Relaxed structures from a DFT study of S on Si's site at the single Shockley stacking fault (4,2) on (0001) in SiC (P63mc)

They can include metastable forms and reference structures, such as a clean host or a free molecule. Learned potentials proposed many of the starting structures, and made any amorphous part.

A guest at one site (C144SSi143), relaxed in r2SCAN:
288
Lattice="9.2357 -5.3322 0 0 10.6644 0 -1.5393 -0.8887 30.214" pbc="T T T"
Si 4.618 -2.666 0
Si 7.696 -2.666 0
Si 0 0 0
Si 3.078 0 0
Si 6.157 0 0
Si 1.539 2.666 0
Si 4.618 2.666 0
Si 7.696 2.666 0
Si 0 5.332 0
Si 3.078 5.332 0
Si 6.157 5.332 0
Si 1.539 7.998 0
C 4.618 -2.667 1.894
C 7.696 -2.666 1.894
C 0 0 1.894
C 3.078 0 1.894
C 6.157 0 1.894
C 1.539 2.666 1.894
C 4.618 2.666 1.894
C 7.696 2.666 1.894
C 0 5.332 1.894
C 3.078 5.332 1.894
C 6.157 5.332 1.894
C 1.539 7.998 1.894
Si 6.157 -3.555 2.515
Si 1.539 -0.889 2.516
Si 4.618 -0.889 2.516
Si 7.696 -0.889 2.516
Si 0 1.777 2.516
Si 3.078 1.777 2.516
Si 6.157 1.777 2.516
Si 1.539 4.443 2.516
Si 4.618 4.443 2.516
Si 7.697 4.444 2.516
Si 0 7.109 2.515
Si 3.078 7.109 2.516
C 6.157 -3.555 4.403
C 1.539 -0.89 4.404
C 4.617 -0.89 4.404
C 7.695 -0.888 4.404
C -0.001 1.778 4.404
C 3.078 1.777 4.404
C 6.158 1.778 4.404
C 1.538 4.444 4.404
C 4.619 4.444 4.404
C 7.698 4.444 4.404
C 0 7.109 4.403
C 3.078 7.108 4.404
Si 7.695 -4.443 5.029
Si 3.078 -1.78 5.027
Si 6.157 -1.779 5.029
Si 1.539 0.888 5.027
Si 4.618 0.888 5.027
Si 7.697 0.889 5.029
Si -0.003 3.556 5.027
Si 3.078 3.555 5.027
Si 6.159 3.556 5.027
Si 1.538 6.221 5.029
Si 4.619 6.221 5.029
Si 0 8.886 5.029
C 7.694 -4.442 6.917
C 3.078 -1.782 6.914
C 6.157 -1.78 6.917
C 1.537 0.888 6.915
C 4.619 0.888 6.915
C 7.698 0.89 6.917
C -0.004 3.557 6.914
C 3.078 3.556 6.915
C 6.161 3.557 6.914
C 1.537 6.222 6.917
C 4.62 6.222 6.917
C 0 8.885 6.917
Si -0.005 -0.003 7.542
Si 3.078 -0.007 7.536
Si 6.162 -0.003 7.542
Si 1.533 2.669 7.536
Si 4.624 2.669 7.536
Si 3.078 5.338 7.542
Si 4.618 -2.667 7.55
Si 7.695 -2.666 7.55
Si 7.697 2.666 7.55
Si -0.001 5.333 7.55
Si 6.158 5.333 7.55
Si 1.539 7.997 7.55
C 4.618 -2.669 9.448
C 7.694 -2.665 9.448
C -0.006 -0.004 9.431
C 3.078 -0.014 9.426
C 6.163 -0.004 9.431
C 1.527 2.673 9.426
C 4.63 2.673 9.426
C 7.698 2.667 9.448
C -0.002 5.333 9.448
C 3.078 5.339 9.431
C 6.159 5.333 9.448
C 1.539 7.996 9.448
Si 1.542 0.89 10.019
Si 4.615 0.89 10.019
Si 3.078 3.551 10.019
Si 7.7 -4.442 10.07
Si 3.078 -1.781 10.069
Si 6.154 -1.775 10.07
Si 7.692 0.89 10.07
Si -0.003 3.557 10.069
Si 6.16 3.557 10.069
Si 1.54 6.216 10.07
Si 4.617 6.217 10.07
Si 0.003 8.889 10.07
C 1.52 0.877 11.919
C 4.637 0.878 11.919
C 3.078 3.577 11.919
C 7.71 -4.442 11.963
C 3.078 -1.777 11.966
C 6.148 -1.767 11.963
C 7.683 0.891 11.963
S 3.078 1.777 12.045
C 0.001 3.554 11.966
C 6.156 3.554 11.966
C 1.544 6.208 11.963
C 4.613 6.208 11.963
C 0.008 8.897 11.963
Si 6.157 -3.555 12.599
Si 1.551 -0.903 12.625
Si 4.606 -0.903 12.625
Si 7.69 -0.886 12.603
Si -0.006 1.795 12.625
Si 6.163 1.795 12.625
Si 1.521 4.44 12.625
Si 4.636 4.44 12.625
Si 7.702 4.447 12.603
Si 0 7.109 12.599
Si 3.078 7.102 12.603
C 6.157 -3.555 14.485
C 1.545 -0.887 14.494
C 4.612 -0.886 14.494
C 7.694 -0.888 14.486
C 0.005 1.781 14.494
C 6.152 1.781 14.494
C 1.538 4.437 14.494
C 4.618 4.437 14.494
C 7.698 4.444 14.486
C 0 7.109 14.485
C 3.078 7.107 14.486
C 3.078 1.777 14.601
Si 4.615 -2.665 15.12
Si 7.699 -2.665 15.12
Si 0.005 0.003 15.118
Si 3.078 0.038 15.127
Si 6.152 0.003 15.117
Si 1.572 2.647 15.127
Si 4.584 2.647 15.127
Si 7.693 2.667 15.12
Si 0 5.329 15.12
Si 3.078 5.326 15.117
Si 6.157 5.329 15.12
Si 1.542 8 15.12
C 4.617 -2.669 17.004
C 7.694 -2.664 17.005
C 0.002 0.001 17.003
C 3.078 -0.016 17.024
C 6.155 0.001 17.003
C 1.526 2.674 17.024
C 4.631 2.674 17.024
C 7.698 2.668 17.005
C -0.003 5.333 17.004
C 3.078 5.33 17.003
C 6.16 5.333 17.005
C 1.54 7.995 17.005
Si 7.698 -4.442 17.635
Si 3.078 -1.78 17.643
Si 6.155 -1.777 17.635
Si 1.544 0.891 17.639
Si 4.613 0.891 17.639
Si 7.694 0.89 17.635
Si 3.078 3.549 17.639
Si -0.002 3.556 17.643
Si 6.159 3.556 17.643
Si 1.539 6.218 17.635
Si 4.618 6.218 17.635
Si 0.002 8.888 17.635
C 7.697 -4.442 19.529
C 3.078 -1.784 19.536
C 6.155 -1.778 19.529
C 1.539 0.888 19.533
C 4.618 0.888 19.533
C 7.695 0.89 19.529
C -0.006 3.558 19.536
C 3.078 3.555 19.533
C 6.162 3.558 19.536
C 1.538 6.219 19.529
C 4.619 6.219 19.529
C 0.002 8.887 19.529
Si 4.617 -2.669 20.154
Si 7.694 -2.665 20.154
Si 0.001 0 20.153
Si 3.078 -0.002 20.152
Si 6.156 0 20.153
Si 1.538 2.667 20.152
Si 4.619 2.667 20.152
Si 7.698 2.667 20.154
Si -0.002 5.333 20.154
Si 3.078 5.331 20.153
Si 6.159 5.333 20.154
Si 1.539 7.996 20.154
C 4.618 -2.667 22.041
C 7.695 -2.667 22.041
C -0.001 -0.001 22.04
C 3.078 -0.001 22.04
C 6.157 -0.001 22.04
C 1.539 2.666 22.04
C 4.618 2.666 22.04
C 7.697 2.666 22.041
C 0 5.333 22.041
C 3.078 5.333 22.04
C 6.157 5.333 22.041
C 1.538 7.997 22.041
Si 6.157 -3.555 22.671
Si 1.539 -0.889 22.669
Si 4.618 -0.889 22.669
Si 7.696 -0.889 22.67
Si 0 1.777 22.669
Si 3.078 1.777 22.669
Si 6.157 1.777 22.669
Si 1.539 4.443 22.669
Si 4.618 4.443 22.669
Si 7.696 4.443 22.67
Si 0 7.109 22.671
Si 3.078 7.109 22.67
C 6.157 -3.555 24.564
C 1.539 -0.889 24.563
C 4.618 -0.889 24.563
C 7.696 -0.889 24.563
C 0 1.777 24.563
C 3.078 1.777 24.563
C 6.157 1.777 24.563
C 1.539 4.443 24.563
C 4.618 4.443 24.563
C 7.696 4.443 24.563
C 0 7.109 24.564
C 3.078 7.11 24.563
Si 4.618 -2.666 25.186
Si 7.696 -2.666 25.186
Si 0 0 25.185
Si 3.078 0 25.185
Si 6.157 0 25.185
Si 1.539 2.666 25.185
Si 4.618 2.666 25.185
Si 7.696 2.666 25.186
Si 0 5.332 25.186
Si 3.078 5.332 25.185
Si 6.157 5.332 25.186
Si 1.539 7.998 25.186
C 4.618 -2.666 27.074
C 7.696 -2.666 27.074
C 0 0 27.073
C 3.078 0 27.073
C 6.157 0 27.073
C 1.539 2.666 27.073
C 4.618 2.666 27.073
C 7.696 2.666 27.074
C 0 5.332 27.074
C 3.078 5.332 27.073
C 6.157 5.332 27.074
C 1.539 7.998 27.074
Si 7.696 -4.444 27.698
Si 3.078 -1.778 27.698
Si 6.157 -1.778 27.698
Si 1.539 0.888 27.697
Si 4.618 0.889 27.697
Si 7.696 0.888 27.698
Si 0 3.554 27.698
Si 3.078 3.555 27.697
Si 6.157 3.555 27.698
Si 1.539 6.221 27.698
Si 4.618 6.221 27.698
Si 0 8.887 27.698
C 7.696 -4.444 29.585
C 3.078 -1.778 29.585
C 6.157 -1.778 29.585
C 1.539 0.888 29.585
C 4.618 0.889 29.585
C 7.696 0.888 29.585
C 0 3.555 29.585
C 3.078 3.555 29.585
C 6.157 3.555 29.585
C 1.539 6.221 29.585
C 4.618 6.221 29.585
C 0 8.887 29.585

A guest at one site (C144SSi143), relaxed in r2SCAN:
288
Lattice="9.2357 -5.3322 0 0 10.6644 0 -1.5393 -0.8887 30.214" pbc="T T T"
Si 7.69 -2.67 -0.001
Si 3.072 -0.004 -0.001
Si 6.151 -0.004 0
Si 9.229 -0.004 -0.001
Si 1.533 2.662 -0.001
Si 4.612 2.662 0
Si 7.69 2.662 0
Si 3.072 5.328 0
Si 6.151 5.329 0
Si 9.229 5.328 -0.001
Si 1.533 7.994 -0.001
Si 4.611 7.995 -0.001
C 4.608 -2.671 1.893
C 7.687 -2.671 1.893
C -0.009 -0.005 1.893
C 3.07 -0.005 1.893
C 6.148 -0.005 1.893
C 1.531 2.661 1.893
C 4.609 2.661 1.893
C 7.688 2.661 1.893
C -0.009 5.326 1.893
C 3.07 5.327 1.893
C 6.148 5.327 1.893
C 1.53 7.993 1.893
Si 6.147 -3.56 2.519
Si 1.53 -0.894 2.518
Si 4.608 -0.894 2.519
Si 7.687 -0.895 2.519
Si -0.009 1.772 2.518
Si 3.069 1.772 2.518
Si 6.148 1.772 2.519
Si 1.53 4.438 2.519
Si 4.609 4.438 2.519
Si 7.687 4.438 2.518
Si -0.009 7.103 2.519
Si 3.069 7.104 2.519
C 6.144 -3.561 4.407
C 1.528 -0.896 4.405
C 4.606 -0.895 4.407
C 7.684 -0.896 4.407
C -0.012 1.771 4.405
C 3.067 1.77 4.407
C 6.145 1.77 4.407
C 1.528 4.436 4.407
C 4.606 4.437 4.407
C 7.685 4.437 4.406
C -0.012 7.101 4.407
C 3.066 7.103 4.407
Si 7.683 -4.45 5.032
Si 3.066 -1.784 5.034
Si 6.145 -1.784 5.035
Si 1.526 0.881 5.032
Si 4.605 0.882 5.034
Si 7.684 0.88 5.034
Si -0.012 3.547 5.034
Si 3.066 3.547 5.034
Si 6.145 3.548 5.034
Si 1.528 6.213 5.035
Si 4.605 6.214 5.034
Si -0.012 8.878 5.032
C 7.679 -4.45 6.916
C 3.064 -1.785 6.922
C 6.142 -1.783 6.925
C 1.522 0.878 6.917
C 4.602 0.881 6.924
C 7.682 0.879 6.923
C -0.014 3.546 6.922
C 3.064 3.545 6.924
C 6.143 3.547 6.922
C 1.527 6.211 6.925
C 4.602 6.213 6.924
C -0.014 8.875 6.916
Si -0.02 -0.012 7.549
Si 4.604 2.658 7.55
Si 4.603 -2.674 7.555
Si 7.682 -2.674 7.554
Si 3.057 -0.008 7.554
Si 6.141 -0.006 7.557
Si 1.522 2.651 7.554
Si 7.684 2.657 7.553
Si -0.014 5.322 7.555
Si 3.065 5.321 7.557
Si 6.143 5.326 7.553
Si 1.525 7.99 7.554
C 4.603 -2.674 9.448
C 7.681 -2.672 9.448
C -0.025 -0.015 9.426
C 3.054 -0.008 9.446
C 1.521 2.648 9.446
C 7.683 2.655 9.444
C -0.014 5.323 9.448
C 6.141 5.326 9.444
C 1.527 7.987 9.448
C 6.137 -0.002 9.461
C 4.605 2.658 9.451
C 3.067 5.316 9.461
Si 4.582 0.882 10.049
Si 3.055 3.527 10.049
Si 7.684 -4.454 10.073
Si 3.063 -1.783 10.074
Si 6.142 -1.784 10.073
Si 1.507 0.87 10.107
Si 7.687 0.884 10.077
Si -0.012 3.544 10.074
Si 6.154 3.553 10.07
Si 1.526 6.21 10.073
Si 4.609 6.215 10.077
Si -0.014 8.881 10.073
C 1.444 0.833 11.925
C 7.669 -4.437 11.96
C 3.062 -1.782 11.96
C 6.143 -1.763 11.961
C 4.659 0.891 11.965
C 7.704 0.88 11.964
C -0.013 3.542 11.96
C 3.102 3.589 11.965
C 6.17 3.562 11.954
C 1.545 6.201 11.961
C 4.615 6.232 11.964
C -0.008 8.859 11.96
Si 6.15 -3.547 12.586
Si 1.52 -0.864 12.566
Si 4.589 -0.913 12.593
Si 7.691 -0.892 12.588
Si 0.012 1.747 12.566
Si 6.197 1.802 12.606
Si 1.504 4.43 12.593
Si 7.707 4.449 12.579
Si 4.659 4.465 12.606
Si 0.003 7.1 12.586
Si 3.073 7.107 12.588
S 3.523 2.034 12.772
C 6.159 -3.546 14.476
C 1.536 -0.891 14.468
C 4.617 -0.883 14.473
C 7.698 -0.889 14.476
C -0.004 1.776 14.468
C 3.109 1.795 14.511
C 6.181 1.777 14.488
C 1.544 4.44 14.473
C 7.702 4.446 14.475
C 4.63 4.464 14.488
C 0.008 7.106 14.476
C 3.079 7.111 14.476
Si 4.619 -2.668 15.102
Si 7.7 -2.665 15.097
Si 0.006 0.003 15.097
Si 3.067 -0.026 15.09
Si 6.167 0.002 15.105
Si 1.511 2.669 15.09
Si 4.667 2.694 15.112
Si 7.714 2.67 15.108
Si 0 5.334 15.102
Si 3.085 5.339 15.105
Si 6.17 5.345 15.108
Si 1.542 8 15.097
C 4.624 -2.661 16.989
C 7.704 -2.663 16.988
C 0.006 0.004 16.989
C 3.086 0.013 16.977
C 6.163 0.002 16.99
C 1.555 2.666 16.977
C 4.636 2.677 16.999
C 7.707 2.671 16.995
C 0.007 5.335 16.989
C 3.084 5.336 16.99
C 6.167 5.339 16.995
C 1.546 8.003 16.988
Si 7.705 -4.439 17.624
Si 3.085 -1.772 17.617
Si 6.164 -1.775 17.621
Si 1.544 0.891 17.617
Si 4.628 0.896 17.619
Si 7.703 0.892 17.622
Si 0.008 3.557 17.617
Si 3.091 3.559 17.619
Si 6.172 3.563 17.63
Si 1.545 6.226 17.621
Si 4.625 6.225 17.622
Si 0.009 8.892 17.624
C 7.703 -4.44 19.517
C 3.084 -1.772 19.511
C 6.163 -1.775 19.515
C 1.545 0.892 19.511
C 4.623 0.892 19.513
C 7.702 0.891 19.515
C 0.008 3.556 19.511
C 3.084 3.557 19.513
C 6.165 3.559 19.521
C 1.544 6.224 19.515
C 4.623 6.224 19.515
C 0.006 8.89 19.517
Si 4.623 -2.663 20.139
Si 7.702 -2.664 20.139
Si 0.006 0.003 20.14
Si 3.084 0.004 20.139
Si 6.162 0.002 20.139
Si 1.545 2.668 20.139
Si 4.623 2.669 20.14
Si 7.703 2.669 20.142
Si 0.006 5.334 20.139
Si 3.083 5.335 20.139
Si 6.163 5.336 20.142
Si 1.545 8.002 20.139
C 4.62 -2.664 22.026
C 7.7 -2.664 22.027
C 0.004 0.002 22.027
C 3.081 0.002 22.026
C 6.16 0.002 22.027
C 1.542 2.667 22.026
C 4.621 2.668 22.027
C 7.7 2.667 22.029
C 0.003 5.333 22.026
C 3.081 5.333 22.027
C 6.16 5.335 22.029
C 1.543 8 22.027
Si 6.16 -3.553 22.66
Si 1.542 -0.887 22.66
Si 4.62 -0.887 22.659
Si 7.699 -0.887 22.659
Si 0.003 1.779 22.66
Si 3.081 1.779 22.659
Si 6.16 1.779 22.66
Si 1.542 4.444 22.659
Si 4.62 4.445 22.66
Si 7.699 4.445 22.66
Si 0.003 7.11 22.66
Si 3.081 7.111 22.659
C 6.157 -3.555 24.553
C 1.539 -0.889 24.553
C 4.618 -0.889 24.553
C 7.696 -0.889 24.553
C 0 1.777 24.553
C 3.079 1.777 24.553
C 6.157 1.777 24.553
C 1.539 4.443 24.553
C 4.618 4.443 24.553
C 7.697 4.443 24.553
C 0 7.109 24.553
C 3.079 7.109 24.553
Si 4.617 -2.666 25.178
Si 7.696 -2.666 25.179
Si 0 0 25.179
Si 3.078 0 25.179
Si 6.157 0 25.178
Si 1.539 2.666 25.179
Si 4.617 2.666 25.179
Si 7.696 2.666 25.178
Si 0 5.332 25.178
Si 3.078 5.332 25.178
Si 6.157 5.332 25.178
Si 1.539 7.998 25.178
C 4.615 -2.668 27.066
C 7.694 -2.668 27.066
C -0.003 -0.002 27.067
C 3.076 -0.002 27.066
C 6.154 -0.002 27.066
C 1.537 2.664 27.066
C 4.615 2.664 27.066
C 7.694 2.664 27.066
C -0.003 5.33 27.066
C 3.076 5.33 27.066
C 6.154 5.33 27.066
C 1.537 7.996 27.066
Si 7.693 -4.446 27.694
Si 3.075 -1.779 27.694
Si 6.154 -1.779 27.694
Si 1.536 0.887 27.694
Si 4.615 0.887 27.694
Si 7.693 0.887 27.694
Si -0.003 3.553 27.694
Si 3.075 3.553 27.694
Si 6.154 3.553 27.694
Si 1.536 6.219 27.694
Si 4.614 6.219 27.694
Si -0.003 8.885 27.694
C 7.691 -4.447 29.581
C 3.073 -1.781 29.581
C 6.151 -1.781 29.581
C 1.534 0.885 29.581
C 4.612 0.885 29.582
C 7.691 0.885 29.581
C -0.006 3.551 29.581
C 3.073 3.551 29.582
C 6.151 3.551 29.582
C 1.534 6.217 29.581
C 4.612 6.217 29.581
C -0.006 8.883 29.581

A guest at one site (C144SSi143), relaxed in r2SCAN:
288
Lattice="9.2357 -5.3322 0 0 10.6644 0 -1.5393 -0.8887 30.214" pbc="T T T"
Si 4.621 -2.669 -0.001
Si 7.7 -2.669 0
Si 0.003 -0.002 0
Si 3.082 -0.002 -0.001
Si 6.16 -0.002 -0.001
Si 1.542 2.664 0
Si 4.621 2.664 -0.001
Si 7.7 2.664 -0.001
Si 0.003 5.33 0
Si 3.082 5.33 -0.001
Si 6.16 5.33 -0.001
Si 1.543 7.996 -0.001
C 4.624 -2.67 1.893
C 7.702 -2.67 1.893
C 0.006 -0.004 1.893
C 3.084 -0.004 1.893
C 6.163 -0.004 1.893
C 1.545 2.663 1.893
C 4.624 2.662 1.893
C 7.703 2.662 1.893
C 0.006 5.329 1.893
C 3.084 5.329 1.893
C 6.163 5.328 1.893
C 1.546 7.995 1.893
Si 6.163 -3.56 2.518
Si 1.546 -0.892 2.519
Si 4.624 -0.893 2.518
Si 7.703 -0.893 2.518
Si 0.006 1.773 2.519
Si 3.085 1.774 2.518
Si 6.164 1.774 2.518
Si 1.546 4.44 2.519
Si 4.624 4.439 2.519
Si 7.703 4.439 2.519
Si 0.007 7.106 2.518
Si 3.085 7.106 2.519
C 6.165 -3.562 4.406
C 1.548 -0.894 4.407
C 4.626 -0.895 4.405
C 7.705 -0.894 4.406
C 0.008 1.772 4.407
C 3.087 1.772 4.406
C 6.166 1.772 4.405
C 1.548 4.438 4.407
C 4.626 4.438 4.407
C 7.705 4.438 4.407
C 0.01 7.106 4.406
C 3.088 7.104 4.407
Si 7.705 -4.45 5.034
Si 3.088 -1.783 5.034
Si 6.166 -1.784 5.032
Si 1.549 0.883 5.034
Si 4.628 0.883 5.032
Si 7.706 0.884 5.032
Si 0.009 3.55 5.034
Si 3.088 3.549 5.034
Si 6.166 3.549 5.034
Si 1.549 6.216 5.034
Si 4.626 6.215 5.035
Si 0.009 8.883 5.035
C 7.708 -4.452 6.923
C 3.09 -1.784 6.922
C 6.167 -1.788 6.916
C 1.552 0.882 6.924
C 4.632 0.88 6.917
C 7.71 0.885 6.916
C 0.01 3.549 6.922
C 3.09 3.546 6.924
C 6.168 3.548 6.922
C 1.552 6.215 6.923
C 4.627 6.213 6.925
C 0.011 8.883 6.925
Si 6.174 -0.01 7.549
Si 1.55 2.66 7.55
Si 4.629 -2.673 7.554
Si 7.705 -2.673 7.553
Si 0.013 -0.004 7.556
Si 3.096 -0.006 7.554
Si 4.632 2.653 7.554
Si 7.707 2.66 7.554
Si 0.01 5.328 7.553
Si 3.088 5.323 7.556
Si 6.168 5.324 7.555
Si 1.551 7.993 7.555
C 4.627 -2.675 9.448
C 7.706 -2.675 9.444
C 3.1 -0.006 9.446
C 6.179 -0.013 9.426
C 4.633 2.65 9.446
C 7.708 2.662 9.448
C 0.013 5.328 9.444
C 6.168 5.325 9.448
C 1.551 7.993 9.448
C 0.016 0 9.461
C 1.549 2.66 9.451
C 3.086 5.318 9.461
Si 1.572 0.884 10.049
Si 3.099 3.529 10.048
Si 7.702 -4.446 10.077
Si 3.09 -1.781 10.074
Si 6.168 -1.781 10.073
Si 4.646 0.872 10.106
Si 7.705 0.881 10.073
Si 6.166 3.546 10.074
Si 0 3.555 10.07
Si 1.544 6.217 10.077
Si 4.627 6.212 10.073
Si 0.012 8.883 10.073
C 4.711 0.835 11.925
C 7.685 -4.45 11.964
C 3.092 -1.78 11.96
C 6.162 -1.803 11.96
C 1.494 0.894 11.965
C 7.721 0.897 11.96
C 6.166 3.544 11.96
C -0.017 3.564 11.954
C 3.051 3.591 11.965
C 1.539 6.234 11.964
C 4.609 6.202 11.961
C 0.011 8.904 11.961
Si 6.15 -3.563 12.586
Si 1.565 -0.911 12.593
Si 4.634 -0.862 12.566
Si 7.682 -0.881 12.579
Si 6.142 1.75 12.566
Si -0.043 1.804 12.605
Si 4.649 4.432 12.593
Si 7.698 4.442 12.588
Si 1.494 4.467 12.605
Si 0.003 7.119 12.586
Si 3.081 7.109 12.587
S 2.632 2.035 12.771
C 6.146 -3.556 14.476
C 1.537 -0.881 14.473
C 4.618 -0.89 14.468
C 7.688 -0.884 14.475
C -0.027 1.779 14.488
C 3.045 1.796 14.511
C 6.157 1.778 14.468
C 4.61 4.442 14.473
C 7.691 4.445 14.476
C 1.524 4.466 14.488
C -0.005 7.12 14.476
C 3.074 7.113 14.476
Si 4.612 -2.662 15.097
Si 7.675 -2.66 15.108
Si -0.013 0.004 15.105
Si 3.086 -0.024 15.09
Si 6.148 0.005 15.097
Si 1.487 2.696 15.112
Si 4.642 2.671 15.09
Si 7.69 2.669 15.097
Si -0.016 5.347 15.108
Si 3.068 5.341 15.105
Si 6.154 5.336 15.102
Si 1.534 7.999 15.102
C 4.608 -2.66 16.988
C 7.682 -2.659 16.995
C -0.009 0.004 16.99
C 3.068 0.015 16.977
C 6.147 0.005 16.989
C 1.517 2.678 16.999
C 4.599 2.667 16.977
C 7.685 2.671 16.988
C -0.013 5.341 16.995
C 3.07 5.338 16.99
C 6.147 5.336 16.989
C 1.53 8.005 16.989
Si 7.686 -4.438 17.622
Si 3.069 -1.77 17.617
Si 6.145 -1.771 17.623
Si 1.526 0.898 17.619
Si 4.609 0.893 17.617
Si 7.684 0.895 17.623
Si -0.018 3.565 17.63
Si 3.063 3.561 17.619
Si 6.146 3.559 17.617
Si 1.529 6.226 17.622
Si 4.608 6.227 17.621
Si -0.011 8.891 17.621
C 7.688 -4.44 19.515
C 3.07 -1.77 19.511
C 6.148 -1.772 19.517
C 1.531 0.893 19.513
C 4.609 0.894 19.511
C 7.687 0.894 19.517
C -0.011 3.561 19.521
C 3.07 3.559 19.513
C 6.146 3.558 19.511
C 1.531 6.226 19.515
C 4.61 6.226 19.515
C -0.009 8.891 19.515
Si 4.609 -2.661 20.139
Si 7.687 -2.662 20.142
Si -0.008 0.004 20.139
Si 3.07 0.005 20.139
Si 6.148 0.005 20.14
Si 1.531 2.671 20.14
Si 4.609 2.67 20.139
Si 7.687 2.67 20.139
Si -0.009 5.338 20.142
Si 3.071 5.336 20.139
Si 6.149 5.336 20.139
Si 1.531 8.003 20.139
C 4.611 -2.663 22.027
C 7.69 -2.664 22.029
C -0.006 0.003 22.027
C 3.073 0.003 22.026
C 6.151 0.003 22.027
C 1.534 2.669 22.027
C 4.612 2.669 22.026
C 7.69 2.67 22.027
C -0.006 5.336 22.029
C 3.073 5.335 22.027
C 6.151 5.335 22.026
C 1.534 8.002 22.026
Si 6.151 -3.552 22.659
Si 1.534 -0.886 22.659
Si 4.612 -0.886 22.659
Si 7.691 -0.886 22.66
Si -0.005 1.78 22.66
Si 3.073 1.78 22.659
Si 6.152 1.78 22.659
Si 1.534 4.446 22.66
Si 4.612 4.446 22.659
Si 7.691 4.446 22.659
Si -0.005 7.113 22.659
Si 3.073 7.112 22.659
C 6.154 -3.554 24.553
C 1.537 -0.887 24.553
C 4.615 -0.887 24.553
C 7.693 -0.887 24.553
C -0.003 1.779 24.553
C 3.076 1.779 24.553
C 6.154 1.779 24.553
C 1.536 4.445 24.553
C 4.615 4.445 24.553
C 7.694 4.445 24.553
C -0.003 7.111 24.553
C 3.076 7.111 24.553
Si 4.615 -2.665 25.178
Si 7.694 -2.665 25.178
Si -0.002 0.001 25.178
Si 3.076 0.001 25.178
Si 6.155 0.001 25.179
Si 1.537 2.667 25.178
Si 4.615 2.667 25.178
Si 7.694 2.667 25.178
Si -0.002 5.333 25.178
Si 3.076 5.333 25.178
Si 6.155 5.333 25.178
Si 1.537 7.999 25.178
C 4.618 -2.667 27.066
C 7.696 -2.667 27.066
C 0 0 27.066
C 3.079 0 27.066
C 6.157 0 27.066
C 1.539 2.666 27.066
C 4.618 2.666 27.066
C 7.696 2.666 27.066
C 0 5.332 27.066
C 3.079 5.332 27.066
C 6.157 5.332 27.066
C 1.539 7.998 27.066
Si 7.697 -4.444 27.694
Si 3.079 -1.778 27.694
Si 6.158 -1.778 27.694
Si 1.54 0.888 27.694
Si 4.618 0.888 27.694
Si 7.697 0.888 27.694
Si 0 3.554 27.694
Si 3.079 3.554 27.694
Si 6.158 3.554 27.694
Si 1.54 6.22 27.694
Si 4.618 6.22 27.694
Si 0 8.886 27.694
C 7.699 -4.446 29.581
C 3.081 -1.779 29.581
C 6.16 -1.779 29.581
C 1.542 0.887 29.581
C 4.621 0.887 29.581
C 7.699 0.887 29.581
C 0.003 3.553 29.581
C 3.081 3.553 29.581
C 6.16 3.553 29.581
C 1.542 6.219 29.581
C 4.621 6.219 29.581
C 0.003 8.885 29.581
